Relaxed structures: Pm-3m Mg3NF3(100) on Cmce LaOS(201)

3 cells of Mg3NF3(100) on 1 of LaOS(201), with [011] along [010]; the film is strained by +0.2% and −0.1% in the plane and +0.2% along its normal. The learned potential PET-MAD placed the film on the substrate, for up to three pairs of terminations. DFT then relaxed up to 6 Å on each side of the interface, with the rest of the substrate held and the rest of the film rigid, and the same atoms of each slab alone.

The interface (45 F, 18 La, 45 Mg, 15 N, 18 O and 18 S atoms), relaxed in r2SCAN+rVV10:
159
Lattice="5.9275 0 0 -2.9637 8.8638 0 0 0 53.76" pbc="T T F"
S 4.667 0.843 6.586
O 1.775 4.88 6.682
La 0.291 3.347 7.083
S 0.141 0.544 8.11
La 2.875 5.381 8.468
O 4.566 3.624 8.706
O 1.632 3.463 8.97
La 3.195 1.593 9.136
S 0.786 7.49 9.347
S -0.757 6.521 10.421
La 0.094 3.405 10.747
O 1.579 1.47 10.977
O 4.525 1.611 11.066
La 2.972 8.54 11.333
S 2.227 5.52 11.55
S 3.703 4.492 12.659
La 2.964 1.43 12.894
O -1.514 8.43 13.21
O 1.45 8.43 13.21
La 0 6.566 13.526
S 0.739 3.503 13.76
S -0.739 2.513 14.862
La 2.964 8.315 15.097
O -1.45 6.451 15.413
O 1.514 6.451 15.413
La 2.964 4.587 15.729
S 2.224 1.524 15.964
S 3.703 0.535 17.066
La 0 6.336 17.3
O 1.45 4.472 17.616
O 4.413 4.472 17.616
La 0 2.608 17.932
S -2.224 8.409 18.167
S 2.224 7.42 19.269
La 2.964 4.357 19.503
O 1.514 2.494 19.819
O 4.478 2.494 19.819
La 2.964 0.629 20.136
S -0.739 6.431 20.37
S 0.726 5.474 21.528
La 0.015 2.39 21.719
O 1.455 0.497 22.008
O 4.433 0.46 22.014
La 2.977 7.489 22.366
S 3.704 4.507 22.517
S 2.264 3.477 23.64
La 3.01 0.445 23.847
O -1.371 7.421 24.162
O 1.522 7.409 24.546
La -0.182 5.415 24.58
S 5.101 2.398 24.758
S 0.884 1.576 25.627
O -1.822 5.458 26.096
La 3.23 7.529 26.116
Mg 3.78 4.72 27.91
F 5.121 0.329 27.99
F 2.178 0.487 28.047
F 1.945 6.505 27.952
Mg 0.776 2.053 28.051
F -0.687 3.416 28.089
F 2.226 3.461 28.071
F -0.853 6.7 28.109
Mg 0.602 7.984 28.246
Mg -0.763 3.477 30.138
Mg 2.198 3.488 30.116
N 3.674 4.957 30.097
Mg 2.178 6.416 30.127
Mg 2.177 0.54 30.222
Mg 5.16 0.526 30.184
N 0.712 1.994 30.159
F 3.679 1.994 30.165
F 0.703 4.968 30.151
Mg -0.804 6.438 30.158
F -2.281 7.914 30.188
N 0.698 7.924 30.235
F -0.776 3.49 32.249
F 2.192 3.489 32.247
Mg 3.666 4.957 32.246
F 2.183 0.538 32.284
F 5.159 0.538 32.277
Mg 0.705 2.025 32.265
F -0.788 6.429 32.263
F 2.193 6.422 32.256
Mg 0.714 7.903 32.282
Mg 2.189 0.532 34.363
Mg 5.153 0.532 34.363
N 0.707 2.01 34.363
F 3.671 2.01 34.363
Mg -0.775 3.487 34.363
Mg 2.189 3.487 34.363
F 0.707 4.964 34.363
N 3.671 4.964 34.363
Mg -0.775 6.442 34.363
Mg 2.189 6.442 34.363
F -2.256 7.919 34.363
N 0.707 7.919 34.363
F 2.189 0.532 36.458
F 5.153 0.532 36.458
Mg 0.707 2.01 36.458
F -0.775 3.487 36.458
F 2.189 3.487 36.458
Mg 3.671 4.964 36.458
F -0.775 6.442 36.458
F 2.189 6.442 36.458
Mg 0.707 7.919 36.458
Mg 2.189 0.532 38.552
Mg 5.153 0.532 38.552
N 0.707 2.01 38.552
F 3.671 2.01 38.552
Mg -0.775 3.487 38.552
Mg 2.189 3.487 38.552
F 0.707 4.964 38.552
N 3.671 4.964 38.552
Mg -0.775 6.442 38.552
Mg 2.189 6.442 38.552
F -2.256 7.919 38.552
N 0.707 7.919 38.552
F 2.189 0.532 40.647
F 5.153 0.532 40.647
Mg 0.707 2.01 40.647
F -0.775 3.487 40.647
F 2.189 3.487 40.647
Mg 3.671 4.964 40.647
F -0.775 6.442 40.647
F 2.189 6.442 40.647
Mg 0.707 7.919 40.647
Mg 2.188 0.532 42.748
Mg 5.152 0.532 42.748
N 0.707 2.009 42.742
F 3.67 2.01 42.736
Mg -0.775 3.487 42.748
Mg 2.188 3.486 42.748
F 0.707 4.964 42.736
N 3.67 4.963 42.742
Mg -0.776 6.441 42.748
Mg 2.188 6.441 42.748
F -2.257 7.919 42.736
N 0.707 7.918 42.742
F 2.186 0.529 44.842
F 5.15 0.53 44.842
Mg 0.703 2.008 44.849
F -0.778 3.483 44.842
F 2.186 3.485 44.842
Mg 3.667 4.962 44.849
F -0.778 6.439 44.842
F 2.186 6.438 44.842
Mg 0.703 7.917 44.849
N 0.702 2.007 46.941
N 3.666 4.962 46.941
N 0.702 7.917 46.941
Mg 2.183 0.53 46.977
Mg 5.147 0.531 46.978
Mg -0.78 3.485 46.977
Mg 2.184 3.486 46.978
Mg -0.78 6.44 46.978
Mg 2.183 6.439 46.977
F 3.667 2.006 47.185
F 0.703 4.961 47.185
F -2.261 7.916 47.185

The strained slab of Pm-3m Mg3NF3(100) alone (45 F, 45 Mg and 15 N atoms), relaxed in r2SCAN+rVV10:
105
Lattice="5.9275 0 0 -2.9637 8.8638 0 0 0 33.6" pbc="T T F"
F 2.191 0.544 7.217
F 5.154 0.544 7.217
F -0.772 3.499 7.217
F 2.191 3.499 7.217
F -0.772 6.453 7.217
F 2.191 6.453 7.217
Mg 0.71 2.021 7.315
Mg 3.674 4.976 7.315
Mg 0.71 7.931 7.315
Mg 2.192 0.544 9.334
Mg 5.156 0.544 9.335
Mg -0.772 3.499 9.335
Mg 2.192 3.499 9.334
Mg -0.772 6.454 9.334
Mg 2.192 6.453 9.335
N 0.71 2.022 9.354
F 3.674 2.022 9.36
F 0.71 4.976 9.36
N 3.674 4.976 9.354
F -2.254 7.931 9.36
N 0.71 7.931 9.354
F 2.192 0.544 11.441
F 5.157 0.544 11.441
Mg 0.711 2.022 11.448
F -0.771 3.499 11.441
F 2.193 3.499 11.441
Mg 3.675 4.977 11.448
F -0.771 6.454 11.441
F 2.192 6.453 11.441
Mg 0.711 7.931 11.448
Mg 2.194 0.545 13.543
Mg 5.158 0.545 13.543
N 0.712 2.022 13.543
F 3.676 2.022 13.543
Mg -0.77 3.5 13.543
Mg 2.194 3.5 13.543
F 0.712 4.977 13.543
N 3.676 4.977 13.543
Mg -0.77 6.454 13.543
Mg 2.194 6.454 13.543
F -2.252 7.932 13.543
N 0.712 7.932 13.543
F 2.194 0.545 15.638
F 5.158 0.545 15.638
Mg 0.712 2.022 15.638
F -0.77 3.5 15.638
F 2.194 3.5 15.638
Mg 3.676 4.977 15.638
F -0.77 6.454 15.638
F 2.194 6.454 15.638
Mg 0.712 7.932 15.638
Mg 2.194 0.545 17.733
Mg 5.158 0.545 17.733
N 0.712 2.022 17.733
F 3.676 2.022 17.733
Mg -0.77 3.5 17.733
Mg 2.194 3.5 17.733
F 0.712 4.977 17.733
N 3.676 4.977 17.733
Mg -0.77 6.454 17.733
Mg 2.194 6.454 17.733
F -2.252 7.932 17.733
N 0.712 7.932 17.733
F 2.194 0.545 19.827
F 5.158 0.545 19.827
Mg 0.712 2.022 19.827
F -0.77 3.5 19.827
F 2.194 3.5 19.827
Mg 3.676 4.977 19.827
F -0.77 6.454 19.827
F 2.194 6.454 19.827
Mg 0.712 7.932 19.827
Mg 2.193 0.545 21.928
Mg 5.157 0.545 21.929
N 0.711 2.021 21.922
F 3.675 2.022 21.916
Mg -0.771 3.499 21.928
Mg 2.193 3.499 21.929
F 0.711 4.977 21.916
N 3.675 4.976 21.922
Mg -0.771 6.454 21.929
Mg 2.193 6.454 21.928
F -2.252 7.932 21.916
N 0.711 7.931 21.922
F 2.19 0.542 24.022
F 5.155 0.543 24.022
Mg 0.708 2.02 24.029
F -0.773 3.496 24.022
F 2.191 3.498 24.022
Mg 3.671 4.975 24.029
F -0.773 6.452 24.022
F 2.19 6.451 24.022
Mg 0.708 7.929 24.029
N 0.707 2.02 26.121
N 3.67 4.975 26.121
N 0.707 7.929 26.121
Mg 2.188 0.543 26.157
Mg 5.152 0.544 26.158
Mg -0.776 3.498 26.157
Mg 2.188 3.498 26.158
Mg -0.775 6.453 26.158
Mg 2.188 6.452 26.157
F 3.671 2.019 26.365
F 0.708 4.974 26.365
F -2.256 7.928 26.365

The interface (45 F, 18 La, 45 Mg, 15 N, 18 O and 18 S atoms), relaxed in r2SCAN+rVV10:
159
Lattice="5.9275 0 0 -2.9637 8.8638 0 0 0 56" pbc="T T F"
S 4.667 0.843 7.465
O 1.775 4.88 7.561
La 0.291 3.347 7.962
S 0.141 0.544 8.989
La 2.875 5.381 9.347
O 4.566 3.624 9.585
O 1.632 3.463 9.849
La 3.195 1.593 10.014
S 0.786 7.49 10.226
S -0.757 6.521 11.3
La 0.094 3.405 11.626
O 1.579 1.47 11.857
O 4.525 1.611 11.945
La 2.972 8.54 12.212
S 2.227 5.52 12.428
S 3.703 4.492 13.538
La 2.964 1.43 13.773
O -1.514 8.43 14.089
O 1.45 8.43 14.089
La 0 6.566 14.405
S 0.739 3.503 14.639
S -0.739 2.513 15.741
La 2.964 8.315 15.976
O -1.45 6.451 16.292
O 1.514 6.451 16.292
La 2.964 4.587 16.608
S 2.224 1.524 16.843
S 3.703 0.535 17.945
La 0 6.336 18.179
O 1.45 4.472 18.495
O 4.413 4.472 18.495
La 0 2.608 18.811
S -2.224 8.409 19.046
S 2.224 7.42 20.148
La 2.964 4.357 20.382
O 1.514 2.494 20.698
O 4.478 2.494 20.698
La 2.964 0.629 21.014
S -0.739 6.431 21.249
S 0.712 5.42 22.373
La 0.032 2.369 22.596
O 1.443 0.495 22.824
O 4.391 0.518 22.936
La 2.896 7.506 23.21
S 3.697 4.393 23.506
S 2.166 3.463 24.617
La 2.886 0.44 24.756
O -1.476 7.437 24.941
O 1.386 7.274 25.255
La -0.181 5.505 25.434
S -0.136 1.588 25.808
La 3.061 7.572 26.915
O -1.409 5.893 27.218
S 1.471 1.339 27.262
Mg -1.378 5.74 29.194
F 3.005 4.339 29.436
Mg 1.502 2.838 29.507
F 0.024 7.313 29.509
N 2.949 7.329 29.476
N 0.062 4.313 29.647
N 3.009 1.393 29.715
Mg 4.487 2.865 29.674
Mg 1.513 5.768 29.716
Mg -1.447 8.82 29.697
Mg 1.472 8.8 29.795
F -0.011 1.369 29.858
Mg 0.002 4.349 31.739
F 1.552 5.83 31.729
Mg 3.057 7.238 31.746
F -1.454 8.726 31.739
Mg 2.955 1.447 31.789
F 1.519 2.888 31.785
F 4.441 2.9 31.772
F -1.453 5.824 31.761
F 1.514 8.707 31.78
F 0.028 1.383 33.854
N 2.992 1.383 33.862
Mg 1.507 2.871 33.859
Mg 4.477 2.868 33.866
N 0.032 4.346 33.858
F 2.995 4.34 33.873
Mg -1.446 5.815 33.858
Mg 1.518 5.817 33.866
F 0.037 7.294 33.863
N 3.002 7.289 33.859
Mg -1.451 8.765 33.869
Mg 1.516 8.764 33.852
Mg 2.996 1.385 35.959
F 1.514 2.862 35.959
F 4.478 2.862 35.959
Mg 0.033 4.34 35.959
F -1.449 5.817 35.959
F 1.514 5.817 35.959
Mg 2.996 7.294 35.959
F -1.449 8.772 35.959
F 1.514 8.772 35.959
F 0.033 1.385 38.054
N 2.996 1.385 38.054
Mg 1.514 2.862 38.054
Mg 4.478 2.862 38.054
N 0.033 4.34 38.054
F 2.996 4.34 38.054
Mg -1.449 5.817 38.054
Mg 1.514 5.817 38.054
F 0.033 7.294 38.054
N 2.996 7.294 38.054
Mg -1.449 8.772 38.054
Mg 1.514 8.772 38.054
Mg 2.996 1.385 40.148
F 1.514 2.862 40.148
F 4.478 2.862 40.148
Mg 0.033 4.34 40.148
F -1.449 5.817 40.148
F 1.514 5.817 40.148
Mg 2.996 7.294 40.148
F -1.449 8.772 40.148
F 1.514 8.772 40.148
F 0.033 1.385 42.243
N 2.996 1.385 42.243
Mg 1.514 2.862 42.243
Mg 4.478 2.862 42.243
N 0.033 4.34 42.243
F 2.996 4.34 42.243
Mg -1.449 5.817 42.243
Mg 1.514 5.817 42.243
F 0.033 7.294 42.243
N 2.996 7.294 42.243
Mg -1.449 8.772 42.243
Mg 1.514 8.772 42.243
Mg 2.995 1.385 44.339
F 1.512 2.86 44.338
F 4.476 2.862 44.338
Mg 0.031 4.339 44.339
F -1.452 5.815 44.338
F 1.512 5.817 44.338
Mg 2.995 7.294 44.339
F -1.452 8.771 44.338
F 1.512 8.77 44.338
F 0.029 1.383 46.416
N 2.993 1.383 46.429
N 0.03 4.338 46.429
F 2.993 4.338 46.416
F 0.029 7.292 46.416
N 2.993 7.292 46.429
Mg 1.51 2.859 46.455
Mg 4.474 2.861 46.455
Mg -1.454 5.814 46.455
Mg 1.511 5.816 46.455
Mg -1.453 8.771 46.455
Mg 1.51 8.768 46.455
Mg 2.993 1.383 48.481
Mg 0.029 4.337 48.481
Mg 2.993 7.292 48.481
F 1.508 2.86 48.551
F 4.473 2.862 48.55
F -1.456 5.814 48.551
F 1.509 5.817 48.55
F -1.455 8.772 48.55
F 1.508 8.769 48.551

The strained slab of Pm-3m Mg3NF3(100) alone (45 F, 45 Mg and 15 N atoms), relaxed in r2SCAN+rVV10:
105
Lattice="5.9275 0 0 -2.9637 8.8638 0 0 0 33.6" pbc="T T F"
F 0.032 1.386 7.258
F 2.995 4.34 7.257
F 0.032 7.295 7.258
N 2.996 1.385 7.478
Mg 1.514 2.863 7.453
Mg 4.477 2.863 7.453
N 0.032 4.34 7.478
Mg -1.45 5.817 7.453
Mg 1.513 5.818 7.453
N 2.996 7.294 7.479
Mg -1.45 8.772 7.453
Mg 1.514 8.772 7.453
Mg 2.996 1.385 9.572
F 1.513 2.862 9.565
F 4.479 2.862 9.565
Mg 0.032 4.34 9.572
F -1.449 5.818 9.565
F 1.514 5.818 9.565
Mg 2.996 7.295 9.572
F -1.45 8.773 9.565
F 1.515 8.772 9.565
F 0.033 1.386 11.668
N 2.997 1.386 11.672
Mg 1.515 2.863 11.673
Mg 4.479 2.863 11.673
N 0.033 4.34 11.672
F 2.997 4.34 11.669
Mg -1.449 5.818 11.673
Mg 1.515 5.818 11.673
F 0.033 7.295 11.668
N 2.997 7.295 11.672
Mg -1.449 8.772 11.673
Mg 1.515 8.772 11.673
Mg 2.998 1.386 13.772
F 1.516 2.864 13.772
F 4.48 2.864 13.772
Mg 0.034 4.341 13.772
F -1.448 5.818 13.772
F 1.516 5.818 13.772
Mg 2.998 7.295 13.772
F -1.448 8.773 13.772
F 1.516 8.773 13.772
F 0.034 1.386 15.867
N 2.998 1.386 15.867
Mg 1.516 2.864 15.867
Mg 4.48 2.864 15.867
N 0.034 4.341 15.867
F 2.998 4.341 15.867
Mg -1.448 5.818 15.867
Mg 1.516 5.818 15.867
F 0.034 7.295 15.867
N 2.998 7.295 15.867
Mg -1.448 8.773 15.867
Mg 1.516 8.773 15.867
Mg 2.998 1.386 17.962
F 1.516 2.864 17.962
F 4.48 2.864 17.962
Mg 0.034 4.341 17.962
F -1.448 5.818 17.962
F 1.516 5.818 17.962
Mg 2.998 7.295 17.962
F -1.448 8.773 17.962
F 1.516 8.773 17.962
F 0.034 1.386 20.056
N 2.998 1.386 20.056
Mg 1.516 2.864 20.056
Mg 4.48 2.864 20.056
N 0.034 4.341 20.056
F 2.998 4.341 20.056
Mg -1.448 5.818 20.056
Mg 1.516 5.818 20.056
F 0.034 7.295 20.056
N 2.998 7.295 20.056
Mg -1.448 8.773 20.056
Mg 1.516 8.773 20.056
Mg 2.996 1.386 22.152
F 1.514 2.861 22.151
F 4.477 2.863 22.151
Mg 0.033 4.34 22.152
F -1.45 5.816 22.151
F 1.514 5.818 22.151
Mg 2.996 7.295 22.152
F -1.45 8.772 22.151
F 1.514 8.771 22.151
F 0.031 1.384 24.23
N 2.995 1.384 24.242
N 0.031 4.339 24.242
F 2.995 4.339 24.23
F 0.031 7.293 24.23
N 2.995 7.293 24.242
Mg 1.511 2.86 24.269
Mg 4.476 2.862 24.268
Mg -1.452 5.815 24.269
Mg 1.512 5.817 24.268
Mg -1.451 8.772 24.268
Mg 1.511 8.77 24.269
Mg 2.994 1.384 26.295
Mg 0.03 4.338 26.295
Mg 2.994 7.293 26.295
F 1.51 2.861 26.364
F 4.474 2.864 26.364
F -1.454 5.815 26.364
F 1.511 5.818 26.364
F -1.453 8.773 26.364
F 1.51 8.77 26.364
